Relaxed point defects in CaSiBa2 (P4/nmm)

Each is one defect in a periodic cell, named by the atoms that it adds and removes. Nearby atoms may have rearranged, and its site needn't be the most stable one. Unless it was free, the lattice is the bulk crystal's, which may come from another functional.

One interstitial H atom (Ba4Ca2HSi2, net moment 1 μB), relaxed in r2SCAN with the lattice free:
9
Lattice="0 -5.0524 0 5.1033 5.0524 -0.0698 -0.1833 10.1048 12.7625" pbc="T T T"
Ca 3.833 1.13 0.03
Ca 1.287 -1.397 0.068
Si 1.312 1.13 1.796
Ba 3.87 3.656 2.834
Ba 1.306 1.13 5.201
H 2.491 6.182 7.715
Ba 3.411 8.708 7.814
Ba 1.042 6.182 9.962
Si 3.63 8.708 11.108
